Relaxed structures: BaLi4Sb2

In BaLi4Sb2, every Sb atom was replaced by P, As or Bi. Each began in the structure of BaLi4Sb2, and the atoms and the lattice relaxed within its symmetry.

BaLi4Sb2 (R-3m), relaxed in HSE06 (VASP):
{"group": "R-3m", "cell": {"a": 4.754, "c": 26.31}, "sites": [["Ba", "3a", 0, 0, 0], ["Li", "6c", 0, 0, 0.1371], ["Li", "6c", 0, 0, 0.4345], ["Sb", "6c", 0, 0, 0.2442]]}

BaLi4Sb2 (R-3m), relaxed in r2SCAN+rVV10 (VASP):
{"group": "R-3m", "cell": {"a": 4.767, "c": 26.322}, "sites": [["Ba", "3a", 0, 0, 0], ["Li", "6c", 0, 0, 0.1371], ["Li", "6c", 0, 0, 0.4338], ["Sb", "6c", 0, 0, 0.2444]]}

BaLi4Sb2 (R-3m), relaxed in SCAN+rVV10 (VASP):
{"group": "R-3m", "cell": {"a": 4.755, "c": 26.268}, "sites": [["Ba", "3a", 0, 0, 0], ["Li", "6c", 0, 0, 0.137], ["Li", "6c", 0, 0, 0.4347], ["Sb", "6c", 0, 0, 0.2443]]}

BaLi4P2 (R-3m), relaxed in HSE06 (VASP):
{"group": "R-3m", "cell": {"a": 4.335, "c": 24.432}, "sites": [["Ba", "3a", 0, 0, 0], ["Li", "6c", 0, 0, 0.1384], ["Li", "6c", 0, 0, 0.4352], ["P", "6c", 0, 0, 0.2419]]}

BaLi4P2 (R-3m), relaxed in PBEsol (GPAW):
{"group": "R-3m", "cell": {"a": 4.343, "c": 24.321}, "sites": [["Ba", "3a", 0, 0, 0], ["Li", "6c", 0, 0, 0.1384], ["Li", "6c", 0, 0, 0.4349], ["P", "6c", 0, 0, 0.2428]]}

BaLi4P2 (R-3m), relaxed in r2SCAN+rVV10 (VASP):
{"group": "R-3m", "cell": {"a": 4.345, "c": 24.478}, "sites": [["Ba", "3a", 0, 0, 0], ["Li", "6c", 0, 0, 0.1385], ["Li", "6c", 0, 0, 0.4348], ["P", "6c", 0, 0, 0.2421]]}

BaLi4As2 (R-3m), relaxed in HSE06 (VASP):
{"group": "R-3m", "cell": {"a": 4.455, "c": 24.963}, "sites": [["As", "6c", 0, 0, 0.2428], ["Ba", "3a", 0, 0, 0], ["Li", "6c", 0, 0, 0.1383], ["Li", "6c", 0, 0, 0.4349]]}

BaLi4As2 (R-3m), relaxed in PBEsol (GPAW):
{"group": "R-3m", "cell": {"a": 4.462, "c": 24.821}, "sites": [["As", "6c", 0, 0, 0.2437], ["Ba", "3a", 0, 0, 0], ["Li", "6c", 0, 0, 0.1382], ["Li", "6c", 0, 0, 0.4348]]}

BaLi4As2 (R-3m), relaxed in r2SCAN+rVV10 (VASP):
{"group": "R-3m", "cell": {"a": 4.462, "c": 24.977}, "sites": [["As", "6c", 0, 0, 0.243], ["Ba", "3a", 0, 0, 0], ["Li", "6c", 0, 0, 0.1383], ["Li", "6c", 0, 0, 0.4344]]}

BaLi4As2 (R-3m), relaxed in SCAN+rVV10 (VASP):
{"group": "R-3m", "cell": {"a": 4.448, "c": 24.926}, "sites": [["As", "6c", 0, 0, 0.2428], ["Ba", "3a", 0, 0, 0], ["Li", "6c", 0, 0, 0.1386], ["Li", "6c", 0, 0, 0.4346]]}

BaLi4Bi2 (R-3m), relaxed in HSE06 (VASP):
{"group": "R-3m", "cell": {"a": 4.849, "c": 26.681}, "sites": [["Ba", "3a", 0, 0, 0], ["Bi", "6c", 0, 0, 0.2452], ["Li", "6c", 0, 0, 0.1373], ["Li", "6c", 0, 0, 0.4346]]}

BaLi4Bi2 (R-3m), relaxed in PBEsol (GPAW):
{"group": "R-3m", "cell": {"a": 4.841, "c": 26.405}, "sites": [["Ba", "3a", 0, 0, 0], ["Bi", "6c", 0, 0, 0.2461], ["Li", "6c", 0, 0, 0.1372], ["Li", "6c", 0, 0, 0.4352]]}

BaLi4Bi2 (R-3m), relaxed in r2SCAN (VASP):
{"group": "R-3m", "cell": {"a": 4.862, "c": 26.749}, "sites": [["Ba", "3a", 0, 0, 0], ["Bi", "6c", 0, 0, 0.2451], ["Li", "6c", 0, 0, 0.1374], ["Li", "6c", 0, 0, 0.4344]]}

BaLi4Bi2 (R-3m), relaxed in r2SCAN+rVV10 (VASP):
{"group": "R-3m", "cell": {"a": 4.863, "c": 26.672}, "sites": [["Ba", "3a", 0, 0, 0], ["Bi", "6c", 0, 0, 0.2456], ["Li", "6c", 0, 0, 0.1374], ["Li", "6c", 0, 0, 0.4344]]}

BaLi4Bi2 (R-3m), relaxed in SCAN+rVV10 (VASP):
{"group": "R-3m", "cell": {"a": 4.832, "c": 26.493}, "sites": [["Ba", "3a", 0, 0, 0], ["Bi", "6c", 0, 0, 0.2455], ["Li", "6c", 0, 0, 0.1377], ["Li", "6c", 0, 0, 0.4348]]}

BaLi4As2 (R-3m), held on the lattice of BaLi4Sb2, relaxed in HSE06 (VASP):
{"group": "R-3m", "cell": {"a": 4.754, "c": 26.301}, "sites": [["As", "6c", 0, 0, 0.2438], ["Ba", "3a", 0, 0, 0], ["Li", "6c", 0, 0, 0.1398], ["Li", "6c", 0, 0, 0.4319]]}

BaLi4As2 (R-3m), held on the lattice of BaLi4Sb2, relaxed in PBEsol (GPAW):
{"group": "R-3m", "cell": {"a": 4.739, "c": 26.024}, "sites": [["As", "6c", 0, 0, 0.2447], ["Ba", "3a", 0, 0, 0], ["Li", "6c", 0, 0, 0.1395], ["Li", "6c", 0, 0, 0.4317]]}

BaLi4As2 (R-3m), held on the lattice of BaLi4Sb2, relaxed in r2SCAN (VASP):
{"group": "R-3m", "cell": {"a": 4.774, "c": 26.413}, "sites": [["As", "6c", 0, 0, 0.2436], ["Ba", "3a", 0, 0, 0], ["Li", "6c", 0, 0, 0.1395], ["Li", "6c", 0, 0, 0.432]]}

BaLi4As2 (R-3m), held on the lattice of BaLi4Sb2, relaxed in r2SCAN+rVV10 (VASP):
{"group": "R-3m", "cell": {"a": 4.767, "c": 26.322}, "sites": [["As", "6c", 0, 0, 0.2442], ["Ba", "3a", 0, 0, 0], ["Li", "6c", 0, 0, 0.1398], ["Li", "6c", 0, 0, 0.4315]]}

BaLi4As2 (R-3m), held on the lattice of BaLi4Sb2, relaxed in SCAN+rVV10 (VASP):
{"group": "R-3m", "cell": {"a": 4.755, "c": 26.27}, "sites": [["As", "6c", 0, 0, 0.2438], ["Ba", "3a", 0, 0, 0], ["Li", "6c", 0, 0, 0.1391], ["Li", "6c", 0, 0, 0.4321]]}
